Relaxed point defects in Ge4SeS3 (P-1)

Each is one defect in a periodic cell, named by the atoms that it adds and removes. Nearby atoms may have rearranged, and its site needn't be the most stable one. Unless it was free, the lattice is the bulk crystal's, which may come from another functional.

In in place of one Ge atom (Ge31InS24Se8, charge +1), relaxed in r2SCAN+rVV10:
64
Lattice="-11.5448 -0.063 -0.0002 -3.5137 2.8246 -10.6598 -3.4232 -11.3331 -0.0014" pbc="T T T"
In -6.968 -7.334 -9.915
Ge -12.573 -7.486 -9.406
Ge -16.031 -4.616 -9.372
Ge -10.261 -4.647 -9.358
Ge -13.722 -1.834 -9.378
Ge -7.998 -1.77 -9.429
Ge -5.718 1.056 -9.377
Ge -11.381 0.966 -9.283
S -6.859 -4.877 -9.156
S -9.359 -7.891 -9.147
S -10.364 -2.222 -9.066
S -8.077 0.63 -9.055
S -14.928 -7.951 -9.047
S -12.636 -5.067 -9.041
S -4.554 -2.17 -9.045
S -13.76 0.546 -9.02
Se -6.319 -7.85 -7.288
S -15.515 -5.1 -7.031
S -9.723 -5.08 -7.015
S -5.162 0.649 -7.03
Se -12.11 -7.875 -6.91
Se -13.252 -2.238 -6.898
Se -7.496 -2.194 -6.936
S -10.896 0.555 -6.935
Ge -9.591 -7.481 -6.753
Ge -7.342 -4.744 -6.762
Ge -15.438 -7.498 -6.725
Ge -13.149 -4.763 -6.673
Ge -10.748 -1.856 -6.696
Ge -5.009 -1.745 -6.679
Ge -8.528 0.94 -6.674
Ge -2.805 1.042 -6.699
Ge -8.78 -1.198 -4.083
Ge -15.71 -9.515 -3.953
Ge -9.978 -9.54 -3.957
Ge -5.322 -3.831 -4.006
Ge -3.093 -1.057 -3.958
Ge -13.477 -6.756 -3.926
Ge -7.752 -6.755 -3.947
Ge -11.067 -3.846 -3.937
Se -5.23 -6.359 -3.769
S -7.618 -9.162 -3.654
S -8.69 -3.57 -3.656
S -2.949 -3.455 -3.667
Se -6.324 -0.717 -3.727
Se -10.991 -6.354 -3.639
Se -12.136 -0.69 -3.601
S -13.361 -9.169 -3.538
S -9.184 -0.771 -1.661
S -4.753 -9.094 -1.59
S -8.111 -6.399 -1.567
S -13.928 -6.312 -1.586
S -5.798 -3.56 -1.617
S -3.505 -0.667 -1.594
S -10.494 -9.253 -1.528
S -11.586 -3.446 -1.518
Ge -12.795 -9.757 -1.284
Ge -7.132 -9.587 -1.297
Ge -4.771 -6.657 -1.264
Ge -8.18 -3.977 -1.27
Ge -2.484 -3.832 -1.294
Ge -5.861 -1.155 -1.209
Ge -11.485 -1.112 -1.228
Ge -10.488 -6.814 -1.138

In in place of one Ge atom (Ge31InS24Se8, atomic moments summing to 0.7 μB), relaxed in r2SCAN+rVV10:
64
Lattice="-11.5448 -0.063 -0.0002 -3.5137 2.8246 -10.6598 -3.4232 -11.3331 -0.0014" pbc="T T T"
Ge -12.602 -7.39 -9.453
Ge -6.792 -7.41 -9.449
Ge -16.037 -4.631 -9.367
Ge -10.321 -4.633 -9.399
Ge -13.8 -1.765 -9.436
Ge -8.004 -1.77 -9.44
Ge -11.458 1.045 -9.395
Ge -5.658 1.027 -9.379
S -14.964 -7.861 -9.104
S -9.158 -7.893 -9.081
S -12.686 -5.008 -9.05
S -6.87 -5.001 -9.07
S -10.39 -2.227 -9.11
S -4.62 -2.16 -9.061
S -13.839 0.637 -9.054
S -8.053 0.636 -9.073
S -9.746 -5.072 -7.064
Se -12.096 -7.858 -6.992
Se -6.334 -7.808 -6.952
S -15.531 -5.074 -6.999
S -10.934 0.595 -7.033
S -5.17 0.635 -7.004
Se -13.31 -2.186 -6.942
Se -7.542 -2.173 -6.942
Ge -15.381 -7.471 -6.707
Ge -9.603 -7.464 -6.722
Ge -13.172 -4.698 -6.665
Ge -7.386 -4.691 -6.705
Ge -10.812 -1.798 -6.723
Ge -5.046 -1.761 -6.678
Ge -8.569 0.95 -6.71
Ge -2.803 1.004 -6.668
Ge -9.927 -9.53 -4.038
Ge -13.459 -6.798 -3.979
Ge -7.678 -6.775 -4.043
Ge -11.11 -3.851 -3.974
Ge -5.314 -3.87 -3.999
Ge -8.871 -1.108 -3.976
Ge -15.7 -9.53 -3.919
Ge -3.118 -1.083 -3.92
Se -10.963 -6.376 -3.758
S -13.317 -9.196 -3.678
S -7.595 -9.138 -3.692
Se -5.179 -6.385 -3.741
S -8.745 -3.501 -3.67
S -2.952 -3.496 -3.679
Se -12.157 -0.727 -3.725
Se -6.374 -0.719 -3.736
S -10.414 -9.202 -1.656
S -8.116 -6.374 -1.653
S -13.85 -6.387 -1.607
S -5.847 -3.563 -1.626
S -11.611 -3.549 -1.604
S -9.289 -0.7 -1.602
S -4.54 -9.15 -1.548
S -3.53 -0.807 -1.546
Ge -12.802 -9.618 -1.314
Ge -10.48 -6.807 -1.279
Ge -8.223 -3.97 -1.314
Ge -2.448 -3.912 -1.312
Ge -4.656 -6.778 -1.242
Ge -5.879 -1.179 -1.244
Ge -11.66 -1.139 -1.25
In -7.093 -9.565 -1.111

In in place of one Ge atom (Ge31InS24Se8, charge -1), relaxed in r2SCAN+rVV10:
64
Lattice="-11.5448 -0.063 -0.0002 -3.5137 2.8246 -10.6598 -3.4232 -11.3331 -0.0014" pbc="T T T"
Ge -12.628 -7.41 -9.488
Ge -6.787 -7.432 -9.422
Ge -16.031 -4.651 -9.36
Ge -10.295 -4.605 -9.409
Ge -13.793 -1.773 -9.423
Ge -8.033 -1.738 -9.433
Ge -5.671 1.04 -9.369
Ge -11.48 1.063 -9.363
S -15.041 -7.863 -9.06
S -12.662 -5.017 -9.071
S -6.863 -5.018 -9.065
S -4.612 -2.181 -9.054
S -10.403 -2.146 -9.072
S -8.066 0.658 -9.052
S -9.164 -7.893 -9.046
S -13.852 0.623 -9.032
Se -12.12 -7.841 -6.962
S -15.519 -5.08 -6.996
S -9.748 -5.072 -7.02
S -10.95 0.635 -6.995
S -5.181 0.614 -7
Se -6.361 -7.819 -6.92
Se -13.302 -2.197 -6.938
Se -7.542 -2.183 -6.941
Ge -15.401 -7.486 -6.69
Ge -9.628 -7.46 -6.681
Ge -13.154 -4.717 -6.689
Ge -7.393 -4.701 -6.693
Ge -10.809 -1.761 -6.707
Ge -5.048 -1.777 -6.676
Ge -8.581 0.984 -6.674
Ge -2.826 0.998 -6.637
Ge -9.915 -9.511 -4.006
Ge -13.419 -6.81 -4.003
Ge -7.684 -6.786 -4.009
Ge -11.099 -3.857 -3.982
Ge -5.311 -3.899 -3.998
Ge -8.856 -1.093 -3.957
Ge -15.676 -9.542 -3.938
Ge -3.116 -1.117 -3.904
S -13.28 -9.207 -3.716
S -7.59 -9.141 -3.734
Se -10.929 -6.377 -3.738
Se -5.172 -6.405 -3.739
S -8.741 -3.491 -3.672
S -2.942 -3.543 -3.709
Se -12.149 -0.747 -3.741
Se -6.359 -0.709 -3.727
S -10.439 -9.199 -1.613
S -4.486 -9.189 -1.593
S -13.814 -6.402 -1.624
S -8.109 -6.352 -1.604
S -5.843 -3.589 -1.626
S -11.614 -3.546 -1.611
S -3.49 -0.863 -1.563
S -9.304 -0.685 -1.592
Ge -12.84 -9.595 -1.335
Ge -8.223 -3.956 -1.314
Ge -2.452 -3.918 -1.34
Ge -11.677 -1.134 -1.265
Ge -10.477 -6.803 -1.241
Ge -4.61 -6.839 -1.25
Ge -5.829 -1.198 -1.246
In -7.134 -9.513 -1.023

In in place of one Ge atom (Ge31InS24Se8, charge +1), relaxed in HSE06:
64
Lattice="-11.5448 -0.063 -0.0002 -3.5137 2.8246 -10.6598 -3.4232 -11.3331 -0.0014" pbc="T T T"
Ge -6.743 -7.406 -9.457
Ge -13.813 -1.755 -9.455
Ge -12.619 -7.283 -9.439
Ge -16.055 -4.607 -9.384
Ge -10.439 -4.648 -9.402
Ge -7.946 -1.839 -9.433
Ge -5.609 0.946 -9.367
Ge -11.419 1.036 -9.449
S -9.093 -7.952 -9.09
S -14.883 -7.849 -9.137
S -6.875 -4.998 -9.068
S -10.369 -2.32 -9.142
S -8.006 0.569 -9.076
S -13.808 0.654 -9.086
S -12.758 -4.96 -9.001
S -4.634 -2.141 -9.049
S -9.755 -5.097 -7.176
Se -12.069 -7.883 -7.087
S -10.888 0.538 -7.104
Se -6.297 -7.809 -6.97
S -15.566 -5.064 -7.006
Se -13.324 -2.157 -6.952
S -5.118 0.629 -7.001
Se -7.533 -2.182 -6.933
Ge -8.538 0.907 -6.75
Ge -9.591 -7.473 -6.747
Ge -15.361 -7.44 -6.702
Ge -7.393 -4.706 -6.732
Ge -10.814 -1.841 -6.732
Ge -5.025 -1.764 -6.667
Ge -2.74 0.992 -6.724
Ge -13.237 -4.658 -6.596
Ge -13.491 -6.794 -3.969
Ge -5.329 -3.858 -3.966
Ge -11.127 -3.829 -3.964
Ge -8.865 -1.087 -3.974
Ge -15.734 -9.533 -3.887
Ge -9.878 -9.509 -3.923
Ge -7.681 -6.829 -3.932
Ge -3.112 -1.063 -3.903
Se -10.988 -6.365 -3.803
S -13.355 -9.183 -3.658
Se -5.188 -6.384 -3.698
S -8.762 -3.481 -3.666
Se -12.152 -0.726 -3.712
Se -6.366 -0.701 -3.694
S -2.967 -3.474 -3.648
S -7.606 -9.126 -3.287
S -10.493 -9.151 -1.63
S -13.857 -6.387 -1.6
S -8.182 -6.284 -1.637
S -11.6 -3.561 -1.604
S -5.867 -3.54 -1.614
S -9.29 -0.684 -1.615
S -4.499 -9.149 -1.487
S -3.52 -0.844 -1.5
Ge -12.845 -9.598 -1.309
Ge -10.549 -6.744 -1.331
Ge -8.26 -3.9 -1.324
Ge -2.435 -3.918 -1.298
Ge -4.66 -6.763 -1.227
Ge -5.885 -1.171 -1.23
Ge -11.643 -1.149 -1.25
In -6.904 -9.719 -0.818

In in place of one Ge atom (Ge31InS24Se8, atomic moments summing to 0.7 μB), relaxed in HSE06:
64
Lattice="-11.5448 -0.063 -0.0002 -3.5137 2.8246 -10.6598 -3.4232 -11.3331 -0.0014" pbc="T T T"
Ge -12.614 -7.379 -9.436
Ge -6.794 -7.408 -9.419
Ge -16.037 -4.631 -9.359
Ge -10.332 -4.618 -9.39
Ge -13.798 -1.773 -9.418
Ge -8.01 -1.763 -9.432
Ge -11.458 1.047 -9.386
Ge -5.671 1.028 -9.366
S -14.969 -7.865 -9.083
S -9.157 -7.896 -9.057
S -6.867 -5.001 -9.054
S -10.39 -2.219 -9.079
S -8.063 0.638 -9.051
S -12.693 -5.003 -9.032
S -4.617 -2.165 -9.042
S -13.841 0.633 -9.045
S -9.755 -5.061 -7.067
Se -12.108 -7.843 -6.982
S -15.539 -5.08 -7
S -10.938 0.602 -7.032
S -5.165 0.629 -7.007
Se -6.341 -7.81 -6.935
Se -13.321 -2.179 -6.927
Se -7.551 -2.165 -6.936
Ge -15.387 -7.47 -6.695
Ge -9.617 -7.444 -6.705
Ge -13.188 -4.694 -6.661
Ge -7.397 -4.684 -6.706
Ge -10.825 -1.785 -6.702
Ge -5.052 -1.759 -6.673
Ge -8.579 0.962 -6.701
Ge -2.801 0.997 -6.678
Ge -9.929 -9.529 -4.004
Ge -13.446 -6.809 -3.981
Ge -7.678 -6.779 -4.01
Ge -11.104 -3.857 -3.964
Ge -5.311 -3.878 -3.976
Ge -8.868 -1.112 -3.962
Ge -15.694 -9.536 -3.913
Ge -3.115 -1.097 -3.917
Se -10.948 -6.385 -3.755
S -13.315 -9.199 -3.659
Se -5.176 -6.392 -3.73
S -8.745 -3.504 -3.65
S -2.954 -3.499 -3.659
Se -12.157 -0.732 -3.71
Se -6.37 -0.724 -3.725
S -7.609 -9.131 -3.645
S -10.425 -9.196 -1.643
S -13.849 -6.398 -1.617
S -8.128 -6.36 -1.643
S -11.606 -3.558 -1.605
S -5.851 -3.559 -1.621
S -9.296 -0.701 -1.601
S -4.513 -9.147 -1.543
S -3.535 -0.83 -1.542
Ge -12.806 -9.623 -1.303
Ge -10.489 -6.801 -1.275
Ge -8.226 -3.962 -1.301
Ge -2.438 -3.93 -1.307
Ge -4.654 -6.777 -1.239
Ge -11.657 -1.154 -1.245
Ge -5.887 -1.176 -1.238
In -7.051 -9.597 -1.091

In in place of one Ge atom (Ge31InS24Se8, charge -1), relaxed in HSE06:
64
Lattice="-11.5448 -0.063 -0.0002 -3.5137 2.8246 -10.6598 -3.4232 -11.3331 -0.0014" pbc="T T T"
Ge -12.646 -7.408 -9.471
Ge -6.787 -7.43 -9.409
Ge -16.036 -4.646 -9.36
Ge -10.299 -4.586 -9.403
Ge -13.799 -1.769 -9.415
Ge -8.04 -1.732 -9.423
Ge -5.676 1.043 -9.365
Ge -11.489 1.069 -9.362
S -12.661 -5.018 -9.071
S -6.865 -5.018 -9.058
S -10.405 -2.134 -9.059
S -15.056 -7.865 -9.049
S -9.159 -7.893 -9.028
S -4.613 -2.18 -9.043
S -13.86 0.624 -9.026
S -8.067 0.663 -9.045
Se -12.125 -7.835 -6.958
S -15.517 -5.081 -7.01
S -9.748 -5.074 -7.031
S -10.951 0.64 -7.007
S -5.182 0.613 -7.007
Se -6.368 -7.814 -6.913
Se -13.304 -2.193 -6.941
Se -7.544 -2.175 -6.941
Ge -15.407 -7.481 -6.688
Ge -9.632 -7.454 -6.672
Ge -13.157 -4.715 -6.699
Ge -7.399 -4.697 -6.7
Ge -5.051 -1.773 -6.674
Ge -10.812 -1.75 -6.702
Ge -8.587 0.987 -6.681
Ge -2.83 0.998 -6.648
Ge -9.914 -9.516 -4.005
Ge -13.416 -6.814 -4.004
Ge -7.68 -6.79 -4.014
Ge -11.094 -3.861 -3.975
Ge -5.305 -3.905 -3.992
Ge -8.855 -1.096 -3.962
Ge -15.666 -9.54 -3.931
Ge -3.116 -1.129 -3.903
S -13.276 -9.203 -3.707
S -7.595 -9.138 -3.741
Se -10.925 -6.383 -3.74
Se -5.165 -6.412 -3.74
S -8.742 -3.488 -3.66
S -2.942 -3.547 -3.697
Se -12.151 -0.749 -3.737
Se -6.357 -0.716 -3.729
S -10.436 -9.202 -1.622
S -4.465 -9.186 -1.592
S -13.807 -6.399 -1.636
S -8.11 -6.354 -1.617
S -5.841 -3.594 -1.634
S -11.61 -3.546 -1.618
S -3.49 -0.88 -1.566
S -9.304 -0.683 -1.607
Ge -12.833 -9.597 -1.337
Ge -10.472 -6.808 -1.254
Ge -4.6 -6.84 -1.261
Ge -8.218 -3.963 -1.316
Ge -2.444 -3.924 -1.34
Ge -5.825 -1.205 -1.258
Ge -11.671 -1.137 -1.27
In -7.123 -9.527 -1.027

Sb in place of one Ge atom (Ge31S24SbSe8, charge -1), loosely relaxed in r2SCAN+rVV10:
64
Lattice="-11.5448 -0.063 -0.0002 -3.5137 2.8246 -10.6598 -3.4232 -11.3331 -0.0014" pbc="T T T"
Ge -6.817 -7.394 -9.472
Ge -8.003 -1.747 -9.487
Ge -16.018 -4.629 -9.376
Ge -10.278 -4.617 -9.437
Ge -13.76 -1.757 -9.441
Ge -11.409 1.059 -9.402
Ge -5.626 1.051 -9.364
Ge -12.627 -7.37 -9.27
S -9.174 -7.874 -9.073
S -6.859 -4.988 -9.076
S -10.377 -2.191 -9.098
S -4.586 -2.16 -9.063
S -13.795 0.651 -9.054
S -8.019 0.66 -9.068
S -14.951 -7.848 -9.023
S -12.68 -4.995 -9.001
Se -6.348 -7.808 -6.952
S -9.728 -5.058 -7.048
S -15.539 -5.045 -6.989
Se -7.508 -2.168 -6.962
S -10.885 0.6 -7.025
S -5.124 0.629 -6.987
Se -12.089 -7.854 -6.873
Se -13.282 -2.153 -6.93
Ge -9.575 -7.437 -6.708
Ge -7.375 -4.686 -6.701
Ge -10.765 -1.787 -6.717
Ge -5.01 -1.771 -6.678
Ge -8.526 0.931 -6.706
Ge -2.756 1.008 -6.676
Ge -15.419 -7.436 -6.633
Ge -13.18 -4.656 -6.629
Ge -10.004 -9.48 -4.074
Ge -13.445 -6.786 -3.971
Ge -7.659 -6.78 -3.964
Ge -11.086 -3.785 -3.953
Ge -15.686 -9.547 -3.91
Ge -5.314 -3.944 -3.924
Ge -3.023 -1.186 -3.918
Ge -8.842 -1.079 -3.922
Se -10.949 -6.308 -3.779
Se -12.07 -0.768 -3.769
S -13.28 -9.213 -3.739
S -7.635 -9.186 -3.713
Se -5.155 -6.479 -3.747
S -2.9 -3.595 -3.697
Se -6.348 -0.653 -3.724
S -8.718 -3.469 -3.647
S -10.523 -9.061 -1.688
S -4.474 -9.261 -1.584
S -13.822 -6.446 -1.604
S -8.122 -6.387 -1.605
S -5.779 -3.669 -1.618
S -11.592 -3.535 -1.586
S -9.27 -0.643 -1.57
S -3.286 -0.999 -1.519
Ge -12.942 -9.548 -1.368
Ge -10.525 -6.704 -1.303
Ge -8.101 -3.969 -1.301
Ge -2.431 -3.933 -1.322
Ge -11.658 -1.108 -1.271
Ge -5.761 -0.88 -1.259
Sb -7.707 -9.927 -1.227
Ge -4.641 -6.936 -1.245

Sb in place of one Ge atom (Ge71S54SbSe18, charge +1), relaxed in r2SCAN+rVV10:
144
Lattice="6.8565 8.5384 -10.6589 6.9369 8.5084 10.6612 10.3803 -8.414 -10.661" pbc="T T T"
Ge 14.559 1.178 -17.386
Ge 14.214 -0.926 -14.644
Ge 16.487 1.917 -14.621
Ge 13.089 4.742 -14.629
Ge 18.862 4.79 -14.629
S 16.619 -0.531 -14.359
Se 13.223 2.215 -14.396
S 15.459 5.106 -14.313
S 21.224 5.152 -14.324
S 13.776 -0.588 -12.278
S 12.59 5.06 -12.266
S 18.366 5.101 -12.26
S 11.475 -3.414 -12.236
S 10.303 2.24 -12.243
S 16.073 2.259 -12.248
Ge 11.373 -1.004 -11.96
Ge 10.201 4.658 -11.967
Ge 15.985 4.696 -11.96
Ge 13.692 1.834 -11.916
Ge 12.529 7.473 -11.905
Ge 18.306 7.519 -11.899
Ge 10.478 -7.325 -9.421
Ge 12.813 -4.519 -9.355
Ge 9.304 -1.671 -9.419
Ge 15.06 -1.644 -9.362
Ge 11.636 1.145 -9.357
Ge 8.133 3.976 -9.423
Ge 13.903 4.008 -9.416
Ge 19.687 4.046 -9.416
Ge 10.464 6.793 -9.363
Ge 16.229 6.83 -9.363
Ge 22.005 6.863 -9.365
Ge 17.404 1.2 -9.306
S 10.427 -4.906 -9.061
S 12.713 -2.09 -9.081
S 9.249 0.744 -9.062
S 11.533 3.563 -9.085
S 17.308 3.596 -9.084
S 8.073 6.393 -9.072
S 13.842 6.425 -9.062
S 19.615 6.457 -9.062
S 10.357 9.212 -9.09
S 16.128 9.247 -9.089
S 21.899 9.281 -9.09
S 15.017 0.775 -9.04
S 7.561 -4.956 -7.007
S 6.386 0.697 -7.01
S 12.15 0.731 -6.997
S 5.218 6.345 -7.007
S 10.984 6.378 -7
S 16.754 6.411 -7.007
Se 9.789 -2.065 -6.933
Se 15.556 -2.032 -6.914
Se 8.618 3.586 -6.929
Se 14.381 3.63 -6.927
Se 7.443 9.232 -6.93
Se 13.212 9.276 -6.936
Se 18.986 9.305 -6.936
Ge 9.927 -4.588 -6.7
Ge 6.528 -1.704 -6.719
Ge 12.295 -1.672 -6.703
Ge 8.754 1.061 -6.699
Ge 14.511 1.109 -6.669
Ge 5.36 3.941 -6.732
Ge 11.131 3.973 -6.717
Ge 16.893 4.012 -6.705
Ge 7.584 6.708 -6.719
Ge 13.351 6.75 -6.698
Ge 19.12 6.781 -6.699
Ge 9.954 9.615 -6.727
Ge 15.722 9.657 -6.718
Ge 8.453 -1.027 -3.954
Ge 5.049 1.846 -3.979
Ge 10.833 1.881 -3.972
Ge 16.588 1.919 -3.962
Ge 7.307 4.595 -4.019
Ge 13.056 4.654 -3.953
Ge 9.681 7.516 -4.031
Ge 15.428 7.565 -3.974
Ge 11.876 10.316 -3.958
Ge 14.248 13.224 -3.969
Ge 14.217 -0.98 -3.94
Ge 18.809 4.681 -3.948
Ge 17.647 10.333 -3.948
Se 5.184 -0.673 -3.733
Se 10.962 -0.645 -3.73
Se 16.727 -0.603 -3.735
S 7.421 2.218 -3.661
S 13.196 2.252 -3.662
S 18.956 2.281 -3.664
Se 4.011 4.972 -3.737
Se 9.8 5.004 -3.733
Se 15.566 5.044 -3.728
S 12.018 7.905 -3.663
S 17.796 7.929 -3.654
Se 8.619 10.671 -3.737
Se 14.382 10.699 -3.73
S 16.616 13.585 -3.661
S 2.272 -0.649 -1.584
S 8.048 -0.62 -1.581
S 13.818 -0.574 -1.573
S 4.541 2.166 -1.609
S 10.338 2.201 -1.602
S 16.098 2.236 -1.598
S 6.857 4.967 -1.585
S 12.652 5.065 -1.579
S 9.214 7.885 -1.605
S 14.935 7.888 -1.605
S 11.468 10.74 -1.583
S 13.755 13.54 -1.605
Ge 2.146 1.761 -1.305
Ge 7.953 1.79 -1.294
Ge 13.709 1.843 -1.298
Ge 12.556 7.481 -1.297
Ge 11.37 13.165 -1.305
Ge 4.429 4.552 -1.247
Ge 10.292 4.61 -1.231
Ge 16.037 4.649 -1.239
Sb 6.766 7.452 -1.246
Ge 14.872 10.307 -1.245
Ge 9.115 10.351 -1.243
Ge 13.693 15.957 -1.249
Ge 5.871 1.116 1.238
Ge 11.644 1.155 1.239
Ge 8.202 3.924 1.304
Ge 13.977 3.972 1.299
Ge 10.494 6.81 1.251
Ge 12.805 9.625 1.295
S 8.105 6.362 1.548
S 5.814 3.535 1.597
S 11.585 3.572 1.594
S 13.872 6.392 1.572
S 10.413 9.222 1.601
S 12.697 12.043 1.567
S 2.954 3.482 3.659
S 8.719 3.527 3.652
Se 10.948 6.419 3.729
S 7.55 9.178 3.67
Se 9.785 12.068 3.727
Ge 7.69 6.769 3.931
Ge 5.319 3.845 3.962
Ge 11.089 3.892 3.96
Ge 9.929 9.547 3.966
Ge 9.61 7.45 6.71

Sb in place of one Ge atom (Ge31S24SbSe8, charge +1), loosely relaxed in HSE06:
64
Lattice="-11.5448 -0.063 -0.0002 -3.5137 2.8246 -10.6598 -3.4232 -11.3331 -0.0014" pbc="T T T"
Ge -12.629 -7.435 -9.368
Ge -6.834 -7.393 -9.415
Ge -16.059 -4.632 -9.362
Ge -13.79 -1.792 -9.416
Ge -8.013 -1.75 -9.411
Ge -11.451 1.034 -9.356
Ge -5.682 1.066 -9.361
Ge -10.292 -4.593 -9.323
S -14.978 -7.881 -9.058
S -9.214 -7.841 -9.096
S -6.897 -4.993 -9.055
S -10.386 -2.202 -9.052
S -4.616 -2.159 -9.063
S -13.834 0.62 -9.069
S -8.064 0.653 -9.055
S -12.672 -5.03 -9.031
S -15.553 -5.072 -7.009
S -9.77 -5.039 -7.004
S -10.94 0.601 -7.005
S -5.163 0.641 -7.016
Se -12.139 -7.844 -6.916
Se -6.367 -7.813 -6.937
Se -13.317 -2.186 -6.921
Se -7.535 -2.156 -6.929
Ge -15.419 -7.458 -6.69
Ge -9.639 -7.431 -6.715
Ge -13.195 -4.705 -6.675
Ge -7.396 -4.675 -6.7
Ge -10.818 -1.791 -6.683
Ge -5.038 -1.753 -6.701
Ge -8.576 0.958 -6.7
Ge -2.799 0.996 -6.721
Ge -15.646 -9.592 -4.024
Ge -9.945 -9.553 -3.988
Ge -13.448 -6.816 -3.975
Ge -7.674 -6.734 -3.99
Ge -11.082 -3.895 -3.972
Ge -5.313 -3.837 -3.987
Ge -8.853 -1.148 -3.986
Ge -3.047 -1.115 -4.039
S -7.547 -9.165 -3.682
Se -10.953 -6.417 -3.735
Se -5.178 -6.359 -3.739
S -8.718 -3.537 -3.654
Se -12.112 -0.764 -3.725
Se -6.357 -0.731 -3.735
S -13.313 -9.209 -3.633
S -2.95 -3.48 -3.65
S -10.393 -9.233 -1.627
S -4.609 -9.159 -1.616
S -13.873 -6.383 -1.608
S -8.097 -6.392 -1.623
S -11.584 -3.578 -1.608
S -5.837 -3.54 -1.618
S -9.259 -0.744 -1.608
S -3.519 -0.727 -1.611
Ge -12.777 -9.678 -1.276
Sb -7.022 -9.62 -1.27
Ge -10.47 -6.823 -1.253
Ge -8.212 -3.973 -1.301
Ge -2.415 -3.916 -1.287
Ge -4.686 -6.711 -1.248
Ge -11.622 -1.183 -1.226
Ge -5.935 -1.157 -1.242

Sb in place of one Ge atom (Ge31S24SbSe8, charge -1), relaxed in HSE06:
64
Lattice="-11.5448 -0.063 -0.0002 -3.5137 2.8246 -10.6598 -3.4232 -11.3331 -0.0014" pbc="T T T"
Ge -6.828 -7.388 -9.452
Ge -8.003 -1.744 -9.466
Ge -16.025 -4.625 -9.372
Ge -10.267 -4.613 -9.406
Ge -13.763 -1.764 -9.428
Ge -11.415 1.047 -9.395
Ge -5.641 1.061 -9.365
Ge -12.635 -7.395 -9.256
S -9.178 -7.865 -9.053
S -6.859 -4.986 -9.053
S -10.369 -2.205 -9.068
S -8.028 0.659 -9.054
S -14.957 -7.866 -9.006
S -12.67 -5.014 -9.003
S -4.587 -2.163 -9.046
S -13.8 0.638 -9.05
Se -6.345 -7.814 -6.951
S -15.535 -5.056 -7.004
S -9.732 -5.052 -7.044
Se -7.514 -2.165 -6.954
S -10.887 0.59 -7.033
S -5.131 0.632 -7.002
Se -12.085 -7.859 -6.868
Se -13.286 -2.17 -6.93
Ge -9.575 -7.43 -6.697
Ge -7.379 -4.68 -6.693
Ge -10.774 -1.791 -6.697
Ge -5.02 -1.759 -6.676
Ge -8.532 0.926 -6.702
Ge -2.766 1.001 -6.691
Ge -15.416 -7.441 -6.63
Ge -13.18 -4.677 -6.648
Ge -10.024 -9.476 -4.083
Ge -13.434 -6.776 -3.991
Ge -7.652 -6.805 -3.963
Ge -11.076 -3.782 -3.952
Ge -15.675 -9.535 -3.895
Ge -5.326 -3.955 -3.884
Ge -3.027 -1.175 -3.92
Ge -8.844 -1.09 -3.925
Se -5.14 -6.502 -3.758
Se -10.941 -6.302 -3.801
Se -12.075 -0.765 -3.766
S -13.28 -9.19 -3.75
S -7.646 -9.22 -3.726
S -2.915 -3.573 -3.673
Se -6.352 -0.641 -3.731
S -8.711 -3.474 -3.635
S -10.552 -9.059 -1.724
S -4.397 -9.252 -1.575
S -13.8 -6.419 -1.622
S -8.127 -6.411 -1.625
S -5.777 -3.723 -1.6
S -11.586 -3.535 -1.597
S -9.289 -0.626 -1.591
S -3.304 -0.937 -1.522
Ge -12.966 -9.531 -1.38
Sb -7.659 -9.908 -1.276
Ge -4.616 -6.93 -1.265
Ge -10.525 -6.71 -1.338
Ge -8.082 -3.994 -1.305
Ge -2.417 -3.945 -1.326
Ge -11.66 -1.113 -1.282
Ge -5.78 -0.784 -1.268

Co in place of one Ge atom (CoGe31S24Se8, charge +1, atomic moments summing to 2 μB), loosely relaxed in r2SCAN+rVV10:
64
Lattice="-11.5448 -0.063 -0.0002 -3.5137 2.8246 -10.6598 -3.4232 -11.3331 -0.0014" pbc="T T T"
Co -7.343 -7.023 -9.79
Ge -12.525 -7.49 -9.355
Ge -16.084 -4.625 -9.426
Ge -13.718 -1.869 -9.402
Ge -8.009 -1.765 -9.402
Ge -5.742 1.104 -9.429
Ge -10.273 -4.633 -9.328
Ge -11.357 0.96 -9.322
S -9.398 -7.843 -9.152
S -6.93 -4.848 -9.17
S -14.889 -7.946 -9.131
S -4.562 -2.165 -9.095
S -13.758 0.521 -9.128
S -12.638 -5.075 -9.03
S -10.372 -2.224 -9.031
S -8.094 0.644 -9.043
Se -6.395 -7.796 -7.643
S -15.56 -5.099 -7.058
S -5.146 0.644 -7.073
S -9.718 -5.086 -6.981
Se -12.134 -7.865 -6.851
Ge -15.55 -7.496 -6.856
Se -13.286 -2.213 -6.901
Se -7.494 -2.183 -6.91
S -10.918 0.573 -6.934
Ge -2.82 1.132 -6.856
Ge -9.59 -7.482 -6.772
Ge -7.337 -4.73 -6.788
Ge -13.194 -4.755 -6.668
Ge -10.779 -1.825 -6.653
Ge -4.995 -1.755 -6.733
Ge -8.549 0.942 -6.659
Ge -5.309 -3.885 -3.965
Ge -8.83 -1.13 -3.971
Ge -9.878 -9.537 -3.943
Ge -13.466 -6.806 -3.942
Ge -7.671 -6.794 -3.935
Ge -11.092 -3.85 -3.932
Ge -3.068 -1.069 -3.948
Ge -15.649 -9.583 -3.833
Se -10.973 -6.376 -3.697
Se -5.186 -6.413 -3.69
S -2.952 -3.472 -3.657
Se -6.33 -0.724 -3.714
S -13.305 -9.204 -3.566
S -7.51 -9.173 -3.61
S -8.715 -3.523 -3.645
Se -12.108 -0.758 -3.629
S -10.4 -9.217 -1.566
S -13.875 -6.358 -1.573
S -8.114 -6.369 -1.588
S -5.821 -3.553 -1.604
S -9.214 -0.735 -1.585
S -3.508 -0.702 -1.574
S -11.579 -3.541 -1.545
S -4.591 -9.217 -1.358
Ge -8.208 -3.959 -1.291
Ge -2.436 -3.877 -1.276
Ge -12.747 -9.677 -1.231
Ge -7.053 -9.643 -1.212
Ge -10.483 -6.806 -1.221
Ge -5.885 -1.15 -1.219
Ge -4.674 -6.731 -1.137
Ge -11.564 -1.168 -1.141
